Relaxed crystal structures

Ag2MgSnS4 (I-42m), relaxed in r2SCAN+rVV10:
{"group": "I-42m", "cell": {"a": 5.626, "c": 11.901}, "sites": [["Ag", "4d", 0, 0.5, 0.25], ["Mg", "2a", 0, 0, 0], ["Sn", "2b", 0, 0, 0.5], ["S", "8i", 0.2467, 0.2467, 0.3819]]}
